Relaxed surfaces of YCo2Ge2 (I4/mmm)

Miller indices refer to the conventional cell with roughly a = 4.0 Å, c = 9.8 Å. A slab's termination, or an adsorbate's site, needn't be the most stable one. Unless it was free, the lattice is the bulk crystal's, which may come from another functional.

A (001) slab (12 Co, 12 Ge and 6 Y atoms), relaxed in r2SCAN with the first 10 atoms held:
30
Lattice="5.7244 0 0 0 5.5983 0 0 0 28.7919" pbc="T T F"
Ge 2.862 0 12.576
Ge 0 2.799 12.576
Co 1.431 1.4 13.752
Co 4.293 1.4 13.752
Co 1.431 4.199 13.752
Co 4.293 4.199 13.752
Ge 0 0 14.928
Ge 2.862 2.799 14.928
Y 2.862 0 16.215
Y 0 2.799 16.215
Ge 0 0 7.745
Ge 2.862 2.799 7.745
Co 1.431 1.4 8.871
Co 4.293 1.4 8.871
Co 1.431 4.199 8.871
Co 4.293 4.199 8.871
Ge 2.862 0 10.002
Ge 0 2.799 10.002
Y 0 0 11.316
Y 2.862 2.799 11.316
Ge 0 0 17.479
Ge 2.862 2.799 17.479
Co 1.431 1.4 18.695
Co 4.293 1.4 18.695
Co 1.431 4.199 18.695
Co 4.293 4.199 18.695
Ge 2.862 0 20
Ge 0 2.799 20
Y 0 0 20.733
Y 2.862 2.799 20.733

A (001) slab (24 Co, 24 Ge and 12 Y atoms), relaxed in r2SCAN:
60
Lattice="5.5983 0 0 0 11.4487 0 0 0 30.0794" pbc="T T F"
Y 2.799 8.59 8.088
Y 0 11.445 8.088
Ge 2.799 0.016 8.796
Ge 0 8.57 8.796
Ge 0 2.901 8.933
Ge 2.799 5.686 8.933
Co 1.421 1.456 10.095
Co 4.177 1.456 10.095
Co 1.4 4.293 10.145
Co 4.199 4.293 10.145
Co 1.378 7.131 10.095
Co 4.22 7.131 10.095
Co 1.4 10.018 10.094
Co 4.199 10.018 10.094
Ge 0 0.02 11.28
Ge 2.799 2.872 11.306
Ge 0 5.715 11.306
Ge 2.799 8.566 11.28
Y 0 8.598 12.542
Y 2.799 11.437 12.542
Y 0 2.858 12.585
Y 2.799 5.729 12.585
Ge 0 0.008 13.859
Ge 2.799 2.867 13.868
Ge 0 5.72 13.868
Ge 2.799 8.578 13.859
Co 1.404 1.431 15.04
Co 4.194 1.431 15.04
Co 1.395 7.155 15.04
Co 4.203 7.155 15.04
Co 1.4 10.018 15.026
Co 4.199 10.018 15.026
Co 1.4 4.293 15.053
Co 4.199 4.293 15.053
Ge 0 2.854 16.22
Ge 2.799 5.732 16.22
Ge 0 8.591 16.212
Ge 2.799 11.444 16.212
Y 0 0.004 17.495
Y 2.799 2.874 17.537
Y 0 5.713 17.537
Y 2.799 8.582 17.495
Ge 0 2.842 18.8
Ge 2.799 5.744 18.8
Ge 0 8.596 18.774
Ge 2.799 11.439 18.774
Co 1.4 10.018 19.934
Co 4.199 10.018 19.934
Co 1.421 1.406 19.984
Co 4.177 1.406 19.984
Co 1.4 4.293 19.986
Co 4.199 4.293 19.986
Co 1.378 7.18 19.984
Co 4.22 7.18 19.984
Ge 2.799 8.625 21.147
Ge 0 11.41 21.147
Ge 2.799 2.846 21.283
Ge 0 5.741 21.283
Y 0 2.866 21.991
Y 2.799 5.721 21.991

A (103) slab (20 Co, 20 Ge and 10 Y atoms), relaxed in r2SCAN:
50
Lattice="8.0068 0 0 2.1354 7.7662 0 0 0 26.7252" pbc="T T F"
Ge 4.004 3.689 7.883
Ge 8.008 3.689 7.883
Co 4.016 5.99 8.042
Co 8.02 5.99 8.042
Ge 2.02 7.124 8.34
Ge 6.023 7.124 8.34
Y 1.939 1.624 8.464
Y 5.942 1.624 8.464
Co 2.041 4.7 8.824
Co 6.044 4.7 8.824
Co 3.981 3.152 10.182
Co 7.984 3.152 10.182
Ge 3.916 0.839 10.55
Ge 7.92 0.839 10.55
Y 3.991 6.266 10.857
Y 7.995 6.266 10.857
Ge 1.975 3.906 11.051
Ge 5.979 3.906 11.051
Co 1.916 1.603 11.469
Co 5.919 1.603 11.469
Co 3.867 0.045 12.73
Co 7.871 0.045 12.73
Ge 1.959 5.517 13.079
Ge 5.962 5.517 13.079
Y 3.914 3.156 13.363
Y 7.918 3.156 13.363
Ge 1.866 0.795 13.646
Ge 5.87 0.795 13.646
Co 3.961 6.267 13.996
Co 7.965 6.267 13.996
Co 1.91 4.709 15.257
Co 5.913 4.709 15.257
Ge 1.85 2.406 15.675
Ge 5.853 2.406 15.675
Y 3.837 0.047 15.868
Y 7.841 0.047 15.868
Ge 3.913 5.473 16.175
Ge 7.916 5.473 16.175
Co 3.848 3.161 16.543
Co 7.851 3.161 16.543
Co 1.784 1.613 17.902
Co 5.788 1.613 17.902
Y 1.887 4.689 18.261
Y 5.89 4.689 18.261
Ge 3.941 6.955 18.385
Ge 7.944 6.955 18.385
Co 3.812 0.322 18.683
Co 7.816 0.322 18.683
Ge 3.824 2.623 18.842
Ge 7.828 2.623 18.842

A (105) slab (24 Co, 24 Ge and 12 Y atoms), relaxed in r2SCAN with the first 24 atoms held:
60
Lattice="8.0068 0 0 -1.779 11.1531 0 0 0 25.6364" pbc="T T F"
Ge 2.135 9.17 10.915
Ge 6.139 9.17 10.915
Y 1.957 0.381 11.186
Y 5.961 0.381 11.186
Ge 0 2.745 11.457
Ge 4.003 2.745 11.457
Co 0.045 5.06 11.628
Co 4.048 5.06 11.628
Co 2.002 3.264 12.512
Co 6.005 3.264 12.512
Ge 2.046 5.579 12.683
Ge 6.05 5.579 12.683
Y 0.089 7.943 12.954
Y 4.093 7.943 12.954
Ge 2.135 10.307 13.225
Ge 6.139 10.307 13.225
Co -0.045 1.469 13.396
Co 3.959 1.469 13.396
Co 0.134 10.826 14.28
Co 4.137 10.826 14.28
Ge 1.957 1.988 14.451
Ge 5.961 1.988 14.451
Y 0 4.352 14.722
Y 4.003 4.352 14.722
Ge 0.18 9.764 7.753
Ge 4.184 9.764 7.753
Y 2.14 7.732 8.004
Y 6.143 7.732 8.004
Co 1.985 0.822 8.4
Co 5.988 0.822 8.4
Co 2.218 10.498 8.915
Co 6.221 10.498 8.915
Ge -0.012 1.827 8.983
Ge 3.991 1.827 8.983
Y 2.03 4.004 9.631
Y 6.033 4.004 9.631
Ge 0.089 6.241 9.563
Ge 4.092 6.241 9.563
Co 0.138 8.623 9.854
Co 4.141 8.623 9.854
Co 2.092 6.829 10.72
Co 6.095 6.829 10.72
Ge 2.035 6.721 15
Ge 6.038 6.721 15
Co 2.077 9.036 15.187
Co 6.08 9.036 15.187
Co 0.03 7.27 16.014
Co 4.033 7.27 16.014
Y -0.069 0.703 16.278
Y 3.935 0.703 16.278
Ge 0.089 9.592 16.296
Ge 4.092 9.592 16.296
Ge 1.976 2.925 16.886
Ge 5.98 2.925 16.886
Co 1.977 5.382 16.908
Co 5.98 5.382 16.908
Co -0.029 3.817 17.565
Co 3.974 3.817 17.565
Ge -0.024 6.058 17.935
Ge 3.98 6.058 17.935

A (116) slab (16 Co, 16 Ge and 8 Y atoms), relaxed in r2SCAN:
40
Lattice="5.7244 0 0 0 9.7359 0 0 0 25.8266" pbc="T T F"
Ge 0 6.647 7.639
Ge 0 2.764 8.082
Co 1.291 4.771 8.126
Co 4.434 4.771 8.126
Y 0 9.548 8.23
Ge 2.862 9.118 8.927
Y 2.862 2.297 9.414
Co 1.493 7.242 9.351
Co 4.231 7.242 9.351
Ge 2.862 5.408 9.704
Ge 0 1.715 10.463
Y 0 4.729 10.781
Co 1.454 9.632 10.779
Co 4.27 9.632 10.779
Ge 0 7.834 11.054
Ge 2.862 4.092 11.905
Co 1.432 2.294 12.206
Co 4.293 2.294 12.206
Y 2.862 7.172 12.209
Ge 2.862 0.491 12.532
Ge 0 6.517 13.295
Co 1.431 4.714 13.621
Co 4.294 4.714 13.621
Y 0 9.571 13.618
Ge 0 2.916 13.922
Ge 2.862 8.91 14.773
Y 2.862 2.278 15.046
Co 1.408 7.112 15.047
Co 4.316 7.112 15.047
Ge 2.862 5.293 15.364
Ge 0 1.6 16.123
Y 0 4.711 16.413
Co 1.369 9.502 16.476
Co 4.355 9.502 16.476
Ge 0 7.626 16.899
Y 2.862 7.196 17.597
Co 1.571 2.237 17.7
Co 4.153 2.237 17.7
Ge 2.862 4.244 17.745
Ge 2.862 0.361 18.187
